Relaxed surfaces of RhGe (Pnma)

Miller indices refer to the conventional cell with roughly a = 5.7 Å, b = 3.3 Å, c = 6.5 Å. A slab's termination, or an adsorbate's site, needn't be the most stable one. Unless it was free, the lattice is the bulk crystal's, which may come from another functional.

A (210) slab (20 Ge and 20 Rh atoms), relaxed in r2SCAN:
40
Lattice="6.4118 0 0 0 8.7428 0 0 0 24.5389" pbc="T T F"
Ge 3.716 3.81 7.277
Ge 5.901 8.181 7.277
Rh 4.509 1.463 7.61
Rh 5.109 5.835 7.61
Ge 2.701 0.265 8.624
Rh 1.989 2.684 8.636
Ge 0.505 4.637 8.624
Rh 1.217 7.055 8.636
Ge 6.083 1.892 9.323
Ge 3.535 6.263 9.323
Rh 4.538 3.838 9.61
Rh 5.079 8.21 9.61
Rh 1.293 0.673 10.688
Rh 1.913 5.044 10.688
Ge 2.808 2.669 10.917
Ge 0.398 7.04 10.917
Ge 6.033 4.328 11.473
Ge 3.585 8.699 11.473
Rh 5.113 1.928 11.698
Rh 4.505 6.3 11.698
Rh 1.299 3.159 12.841
Rh 1.907 7.53 12.841
Ge 0.379 0.759 13.066
Ge 2.827 5.13 13.066
Ge 3.604 2.418 13.622
Ge 6.013 6.79 13.622
Rh 4.499 0.043 13.851
Rh 5.119 4.414 13.851
Rh 1.874 1.248 14.929
Rh 1.332 5.62 14.929
Ge 0.329 3.195 15.216
Ge 2.877 7.566 15.216
Ge 5.907 0.45 15.915
Rh 4.423 2.403 15.903
Ge 3.711 4.822 15.915
Rh 5.195 6.774 15.903
Rh 1.903 3.624 16.929
Rh 1.303 7.995 16.929
Ge 2.696 1.277 17.262
Ge 0.51 5.649 17.262

A (001) slab (8 Ge and 8 Rh atoms), relaxed in r2SCAN:
16
Lattice="3.3344 0 0 0 5.6537 0 0 0 26.3123" pbc="T T F"
Ge 2.501 1.605 7.391
Rh 0.834 0.01 8.13
Rh 0.834 2.873 8.618
Ge 2.501 4.554 9.56
Ge 0.834 1.117 10.381
Rh 2.501 2.808 11.263
Rh 2.501 5.645 11.835
Ge 0.834 3.926 12.724
Ge 2.501 1.728 13.588
Rh 0.834 0.009 14.477
Rh 0.834 2.846 15.049
Ge 2.501 4.536 15.932
Ge 0.834 1.099 16.753
Rh 2.501 2.78 17.694
Rh 2.501 5.643 18.182
Ge 0.834 4.049 18.922

A (211) slab (24 Ge and 24 Rh atoms), relaxed in r2SCAN:
48
Lattice="7.227 0 0 -3.0768 8.1835 0 0 0 25.7793" pbc="T T F"
Ge 6.254 0.685 7.368
Rh 4.532 6.852 7.642
Ge 2.413 0.165 7.703
Rh 2.234 2.716 7.916
Ge -0.587 5.554 7.866
Rh -0.865 3.046 8.016
Rh 1.497 7.097 7.986
Ge 2.9 5.079 8.258
Ge 4.304 2.773 9.212
Ge 0.693 2.332 9.728
Rh 0.841 4.832 9.708
Rh 5.856 0.883 9.819
Rh 4.992 5.059 9.812
Ge -2.342 7.644 9.915
Rh 2.792 0.99 9.999
Ge 1.299 7.195 10.415
Ge 2.89 4.89 11.214
Ge -0.759 4.447 11.707
Rh -0.761 6.982 11.74
Rh 4.389 2.936 11.766
Rh 3.374 7.22 11.906
Rh 1.321 3.106 11.996
Ge 6.471 1.615 12.09
Ge 2.849 1.129 12.517
Ge 1.301 7.054 13.262
Ge -2.321 6.568 13.689
Rh 2.829 5.078 13.784
Rh 0.776 0.964 13.873
Rh 4.911 1.201 14.04
Rh -0.238 5.248 14.014
Ge 4.909 3.736 14.072
Ge 1.26 3.293 14.566
Ge 2.852 0.989 15.365
Rh 1.358 7.194 15.781
Ge 6.492 0.54 15.864
Rh -0.842 3.124 15.967
Rh -1.706 7.301 15.96
Rh 3.309 3.351 16.071
Ge 3.458 5.852 16.051
Ge -0.154 5.411 16.568
Ge 1.25 3.105 17.521
Rh 2.653 1.086 17.793
Rh 5.015 5.137 17.764
Ge 4.737 2.63 17.914
Rh 1.916 5.468 17.863
Rh -0.382 1.332 18.138
Ge 1.737 8.019 18.077
Ge -2.104 7.499 18.412

A (212) slab (24 Ge and 24 Rh atoms), relaxed in r2SCAN:
48
Lattice="8.5484 0 0 3.7392 7.9029 0 0 0 25.0671" pbc="T T F"
Rh 4.79 2.709 7.64
Ge 5.099 7.327 7.815
Ge 9.72 6.289 7.879
Rh 7.245 6.289 8.083
Rh 9.096 4.006 8.389
Ge 6.6 3.999 8.46
Rh 11.393 7.741 8.81
Ge 2.948 3.587 8.862
Ge 0.905 1.661 8.979
Ge 5.669 1.226 9.281
Rh 4.717 5.4 9.324
Rh 3.23 1.088 9.516
Rh 7.546 2.508 10.288
Rh 9.064 6.837 10.282
Ge 6.624 6.656 10.394
Ge 9.365 4.416 10.744
Ge 11.471 6.318 10.838
Rh 0.968 0.181 11.034
Rh 3.295 3.905 11.318
Ge 5.775 4.01 11.262
Rh 5.26 1.578 11.776
Ge 2.809 1.544 11.977
Rh 7.598 5.403 12.307
Ge 7.69 1.26 12.391
Ge 9.407 7.181 12.676
Rh 9.499 3.038 12.76
Ge 5.739 6.897 13.09
Rh 3.289 6.863 13.292
Rh 5.253 4.536 13.749
Ge 2.773 4.432 13.805
Rh 3.841 0.358 14.033
Ge 5.625 2.123 14.23
Ge 7.732 4.025 14.323
Ge 1.925 1.785 14.673
Rh 8.032 1.604 14.785
Rh 9.551 5.933 14.779
Rh 5.318 7.353 15.551
Rh 3.832 3.041 15.743
Ge 11.428 7.215 15.786
Ge 7.644 6.78 16.088
Ge 5.601 4.854 16.205
Rh 5.704 0.7 16.257
Ge 10.497 4.443 16.607
Rh 8.001 4.435 16.678
Rh 1.304 2.152 16.984
Ge 7.377 2.152 17.188
Ge 3.449 1.114 17.252
Rh 3.759 5.732 17.428

A (311) slab (28 Ge and 28 Rh atoms), relaxed in r2SCAN:
56
Lattice="7.227 0 0 2.6117 10.5227 0 0 0 25.8033" pbc="T T F"
Ge 8.926 10.129 7.395
Rh 6.428 2.005 7.673
Ge 5.077 9.498 7.84
Rh 3.025 8.185 7.994
Rh 7.25 8.511 8.288
Ge 5.138 6.871 8.419
Ge 4.395 2.158 8.881
Ge 8.603 6.557 8.924
Rh 7.82 4.226 9.078
Rh 4.812 4.545 9.114
Ge 0.859 1.726 9.358
Rh 2.876 0.44 9.718
Rh 5.891 0.281 9.751
Ge 3.371 9.443 10.061
Ge 2.73 4.464 10.319
Rh 6.532 6.622 10.409
Rh 3.462 6.836 10.443
Ge 7.047 9.074 10.653
Ge 6.328 4.147 10.96
Rh 4.287 2.688 11.34
Rh 1.215 2.927 11.514
Ge 6.41 1.426 11.829
Ge 8.585 6.944 11.833
Rh 4.981 9.117 11.918
Rh 9.117 9.355 12.096
Ge 2.771 1.006 12.295
Ge 4.933 6.607 12.392
Rh 2.836 5.142 12.791
Rh 7.002 5.381 13.013
Ge 4.906 3.915 13.411
Ge 7.068 9.517 13.508
Rh 0.722 1.168 13.707
Rh 4.858 1.406 13.885
Ge 1.254 3.579 13.97
Ge 3.429 9.096 13.974
Rh 8.624 7.596 14.29
Rh 5.552 7.835 14.464
Ge 3.511 6.376 14.844
Ge 2.792 1.448 15.151
Rh 6.376 3.687 15.36
Rh 3.307 3.901 15.395
Ge 7.109 6.058 15.484
Ge 6.468 1.08 15.742
Rh 6.963 10.083 16.085
Rh 3.948 10.241 16.052
Ge 8.979 8.797 16.445
Rh 5.026 5.978 16.689
Rh 2.019 6.297 16.726
Ge 1.236 3.966 16.879
Ge 5.444 8.365 16.923
Ge 4.701 3.652 17.384
Rh 2.589 2.012 17.515
Rh 6.813 2.338 17.809
Ge 4.761 1.025 17.964
Rh 3.411 8.517 18.13
Ge 0.913 0.394 18.408
